Relaxed structures: F-43m YPtSb(110) on Pnma GdScO3(001)

3 cells of YPtSb(110) on 2 of GdScO3(001), with [1-1-2] along [010]; the film is strained by +0.9% and −1.6% in the plane and +0.5% along its normal. The learned potential PET-MAD placed the film on the substrate, for up to three pairs of terminations. DFT then relaxed up to 6 Å on each side of the interface, with the rest of the substrate held and the rest of the film rigid, and the same atoms of each slab alone.

The interface (28 Gd, 84 O, 30 Pt, 30 Sb, 28 Sc and 30 Y atoms), relaxed in r2SCAN+rVV10:
230
Lattice="0 7.9097 0 -11.4804 0 0 0 0 56" pbc="T T F"
O -9.386 0.186 7.47
O -3.645 0.186 7.47
O -9.389 3.765 7.464
O -3.649 3.765 7.464
O -11.149 5.931 7.724
O -5.408 5.931 7.724
Gd -8.39 1.98 8.195
Gd -2.65 1.98 8.195
Sc -11.256 3.996 8.24
Sc -5.516 3.996 8.24
Gd -8.874 5.934 8.244
Gd -3.134 5.934 8.244
Sc -11.255 7.867 8.246
Sc -5.515 7.867 8.246
O -6.112 1.976 8.516
O -0.372 1.976 8.516
O -7.402 4.5 9.309
O -1.661 4.5 9.309
O -7.397 7.359 9.311
O -1.657 7.359 9.311
O -10.391 4.39 9.997
O -4.651 4.39 9.997
O -10.386 7.461 9.996
O -4.645 7.461 9.996
O -8.949 1.977 10.266
O -3.209 1.977 10.266
Gd -6.106 5.927 10.777
Gd -0.365 5.927 10.777
Sc -8.571 3.97 10.939
Sc -2.831 3.97 10.939
Sc -8.569 7.892 10.939
Sc -2.829 7.892 10.939
Gd -11.106 1.979 11.052
Gd -5.366 1.979 11.052
O -8.273 5.932 11.644
O -2.533 5.932 11.644
O -6.858 0.579 11.982
O -1.118 0.579 11.982
O -6.858 3.38 11.981
O -1.118 3.38 11.981
O -9.724 0.512 12.596
O -3.983 0.512 12.596
O -9.724 3.443 12.596
O -3.983 3.443 12.596
O -11.181 5.932 12.957
O -5.441 5.932 12.957
Gd -8.252 1.977 13.538
Gd -2.512 1.977 13.538
Sc -5.74 0 13.637
Sc 0 0 13.637
Sc -5.74 3.955 13.637
Sc 0 3.955 13.637
Gd -8.968 5.932 13.737
Gd -3.228 5.932 13.737
O -6.04 1.977 14.317
O -0.299 1.977 14.317
O -7.497 4.467 14.678
O -1.757 4.467 14.678
O -7.497 7.398 14.678
O -1.757 7.398 14.678
O -10.367 4.467 15.322
O -4.627 4.467 15.322
O -10.367 7.398 15.322
O -4.627 7.398 15.322
O -8.91 1.977 15.683
O -3.169 1.977 15.683
Gd -6.098 5.932 16.264
Gd -0.358 5.932 16.264
Sc -8.61 0 16.363
Sc -2.87 0 16.363
Sc -8.61 3.955 16.363
Sc -2.87 3.955 16.363
Gd -11.122 1.977 16.462
Gd -5.382 1.977 16.462
O -8.311 5.932 17.043
O -2.571 5.932 17.043
O -6.854 0.512 17.404
O -1.113 0.512 17.404
O -6.854 3.443 17.404
O -1.113 3.443 17.404
O -9.724 0.512 18.048
O -3.983 0.512 18.048
O -9.724 3.443 18.048
O -3.983 3.443 18.048
O -11.181 5.932 18.409
O -5.441 5.932 18.409
Gd -8.252 1.977 18.989
Gd -2.512 1.977 18.989
Sc -5.74 0 19.089
Sc 0 0 19.089
Sc -5.74 3.955 19.089
Sc 0 3.955 19.089
Gd -8.968 5.932 19.188
Gd -3.228 5.932 19.188
O -6.04 1.977 19.769
O -0.299 1.977 19.769
O -7.497 4.467 20.13
O -1.757 4.467 20.13
O -7.497 7.398 20.13
O -1.757 7.398 20.13
O -4.541 7.341 20.694
O -10.328 7.406 20.725
O -10.403 4.414 20.826
O -4.587 4.463 20.752
O -8.876 1.988 21.219
O -3.175 2.004 21.15
Gd -6.098 5.961 21.723
Gd -0.361 6.004 21.698
Sc -8.592 0.005 21.793
Sc -2.902 0.022 21.798
Sc -8.594 3.961 21.841
Sc -2.888 3.964 21.809
Gd -11.123 2.011 21.873
Gd -5.443 2.091 21.979
O -8.406 5.942 22.418
O -2.548 5.931 22.449
O -6.725 0.257 22.606
O -0.936 0.397 22.648
O -6.716 3.882 22.69
O -1.149 3.315 23.012
O -4.125 0.703 23.371
O -9.713 0.29 23.604
O -4.051 3.549 23.558
O -9.65 3.515 23.681
O -5.346 6.016 23.948
O -11.286 5.854 23.974
Sc -5.82 0.102 24.38
Gd -2.659 1.998 24.51
O -6.414 2.087 24.528
Sc -5.877 4.023 24.503
Gd -8.969 5.965 24.511
Sc -0.204 7.833 24.489
Gd -3.143 5.883 24.619
Sc -0.076 3.885 24.657
Gd -8.568 1.773 24.797
O -2.095 7.77 24.931
O -11.366 1.861 25.386
O -7.605 7.564 25.395
O -2.04 3.987 25.56
O -7.361 4.826 25.836
Pt -10.761 5.089 27.008
Y -6.801 6.663 27.266
Sb -4.794 1.503 27.437
Y -10.915 1.706 27.538
Sb -8.518 3.986 27.47
Pt -4.049 6.633 27.472
Y -2.674 4.161 27.622
Sb -1.072 6.929 27.555
Pt -8.01 1.477 27.732
Sb -8.776 0.017 29.822
Y -3.014 0.048 29.823
Y -10.677 5.289 29.812
Pt -7.77 5.325 29.782
Sb -4.906 5.367 29.814
Pt -0.094 0.045 29.942
Y -6.731 2.672 29.856
Pt -3.922 2.729 29.88
Sb -1.102 2.671 29.954
Y -10.613 1.384 32.181
Pt -7.756 1.398 32.182
Sb -4.889 1.403 32.181
Sb -8.715 4.039 32.181
Y -2.959 4.021 32.181
Pt -0.102 4.034 32.182
Y -6.786 6.657 32.181
Pt -3.929 6.671 32.182
Sb -1.062 6.676 32.181
Sb -8.715 0.084 34.514
Y -2.959 0.066 34.514
Pt -0.102 0.08 34.514
Y -6.786 2.702 34.514
Pt -3.929 2.716 34.514
Sb -1.062 2.721 34.514
Y -10.613 5.339 34.514
Pt -7.756 5.353 34.514
Sb -4.889 5.357 34.514
Y -10.613 1.384 36.846
Pt -7.756 1.398 36.846
Sb -4.889 1.403 36.846
Sb -8.715 4.039 36.846
Y -2.959 4.021 36.846
Pt -0.102 4.034 36.846
Y -6.786 6.657 36.846
Pt -3.929 6.671 36.846
Sb -1.062 6.676 36.846
Sb -8.715 0.084 39.178
Y -2.959 0.066 39.178
Pt -0.102 0.08 39.179
Y -6.786 2.702 39.178
Pt -3.929 2.716 39.179
Sb -1.062 2.721 39.178
Y -10.613 5.339 39.178
Pt -7.756 5.353 39.179
Sb -4.889 5.357 39.178
Y -10.613 1.384 41.51
Pt -7.756 1.398 41.511
Sb -4.889 1.403 41.51
Sb -8.715 4.039 41.51
Y -2.959 4.021 41.51
Pt -0.102 4.034 41.511
Y -6.786 6.657 41.51
Pt -3.929 6.671 41.511
Sb -1.062 6.676 41.51
Sb -8.715 0.084 43.843
Y -2.959 0.066 43.843
Pt -0.102 0.08 43.843
Y -6.786 2.702 43.843
Pt -3.929 2.716 43.843
Sb -1.062 2.721 43.843
Y -10.613 5.339 43.843
Pt -7.756 5.353 43.843
Sb -4.889 5.357 43.843
Y -10.597 1.402 46.164
Pt -7.735 1.429 46.186
Sb -4.898 1.393 46.162
Sb -8.725 4.029 46.162
Y -2.943 4.039 46.164
Pt -0.082 4.066 46.186
Y -6.77 6.675 46.164
Pt -3.909 6.702 46.186
Sb -1.071 6.666 46.162
Pt -0.074 0.112 48.309
Pt -3.901 2.748 48.309
Pt -7.728 5.385 48.309
Y -2.958 0.06 48.497
Y -6.785 2.696 48.497
Y -10.612 5.333 48.497
Sb -8.727 0.096 48.602
Sb -1.073 2.733 48.602
Sb -4.9 5.369 48.602

The strained slab of F-43m YPtSb(110) alone (30 Pt, 30 Sb and 30 Y atoms), relaxed in r2SCAN+rVV10:
90
Lattice="0 7.9097 0 -11.4804 0 0 0 0 34.56" pbc="T T F"
Sb -4.952 1.432 6.675
Sb -8.779 4.069 6.675
Sb -1.126 6.706 6.674
Y -10.688 1.392 6.815
Y -3.035 4.028 6.815
Y -6.862 6.665 6.815
Pt -7.84 1.408 7.013
Pt -0.187 4.045 7.013
Pt -4.013 6.681 7.013
Sb -8.794 0.058 9.121
Y -3.006 0.068 9.111
Pt -0.12 0.121 9.136
Y -6.833 2.705 9.111
Sb -1.141 2.694 9.121
Pt -3.947 2.758 9.136
Y -10.66 5.341 9.111
Sb -4.967 5.331 9.121
Pt -7.774 5.395 9.136
Y -10.669 1.385 11.452
Pt -7.812 1.399 11.453
Sb -4.945 1.404 11.452
Sb -8.772 4.04 11.452
Y -3.015 4.022 11.452
Pt -0.159 4.035 11.453
Y -6.842 6.658 11.452
Pt -3.985 6.672 11.453
Sb -1.118 6.677 11.452
Sb -8.772 0.085 13.784
Y -3.015 0.067 13.784
Pt -0.159 0.081 13.785
Y -6.842 2.703 13.784
Pt -3.985 2.717 13.785
Sb -1.118 2.722 13.784
Y -10.669 5.34 13.784
Pt -7.812 5.354 13.785
Sb -4.945 5.358 13.784
Y -10.669 1.385 16.116
Pt -7.812 1.399 16.117
Sb -4.945 1.404 16.116
Sb -8.772 4.04 16.116
Y -3.015 4.022 16.116
Pt -0.159 4.035 16.117
Y -6.842 6.658 16.116
Pt -3.985 6.672 16.117
Sb -1.118 6.677 16.116
Sb -8.772 0.085 18.449
Y -3.015 0.067 18.449
Pt -0.159 0.081 18.449
Y -6.842 2.703 18.449
Pt -3.985 2.717 18.449
Sb -1.118 2.722 18.449
Y -10.669 5.34 18.449
Pt -7.812 5.354 18.449
Sb -4.945 5.358 18.449
Y -10.669 1.385 20.781
Pt -7.812 1.399 20.781
Sb -4.945 1.404 20.781
Sb -8.772 4.04 20.781
Y -3.015 4.022 20.781
Pt -0.159 4.035 20.781
Y -6.842 6.658 20.781
Pt -3.985 6.672 20.781
Sb -1.118 6.677 20.781
Sb -8.772 0.085 23.113
Y -3.015 0.067 23.113
Pt -0.159 0.081 23.114
Y -6.842 2.703 23.113
Pt -3.985 2.717 23.114
Sb -1.118 2.722 23.113
Y -10.669 5.34 23.113
Pt -7.812 5.354 23.114
Sb -4.945 5.358 23.113
Y -10.653 1.403 25.434
Sb -4.954 1.394 25.433
Sb -8.781 4.03 25.433
Y -2.999 4.04 25.434
Y -6.826 6.676 25.434
Sb -1.127 6.667 25.433
Pt -7.792 1.43 25.456
Pt -0.138 4.067 25.456
Pt -3.965 6.703 25.456
Pt -0.13 0.113 27.579
Pt -3.957 2.749 27.579
Pt -7.784 5.386 27.579
Y -3.014 0.061 27.767
Y -6.841 2.697 27.767
Y -10.668 5.334 27.767
Sb -8.783 0.097 27.873
Sb -1.129 2.734 27.873
Sb -4.956 5.37 27.873
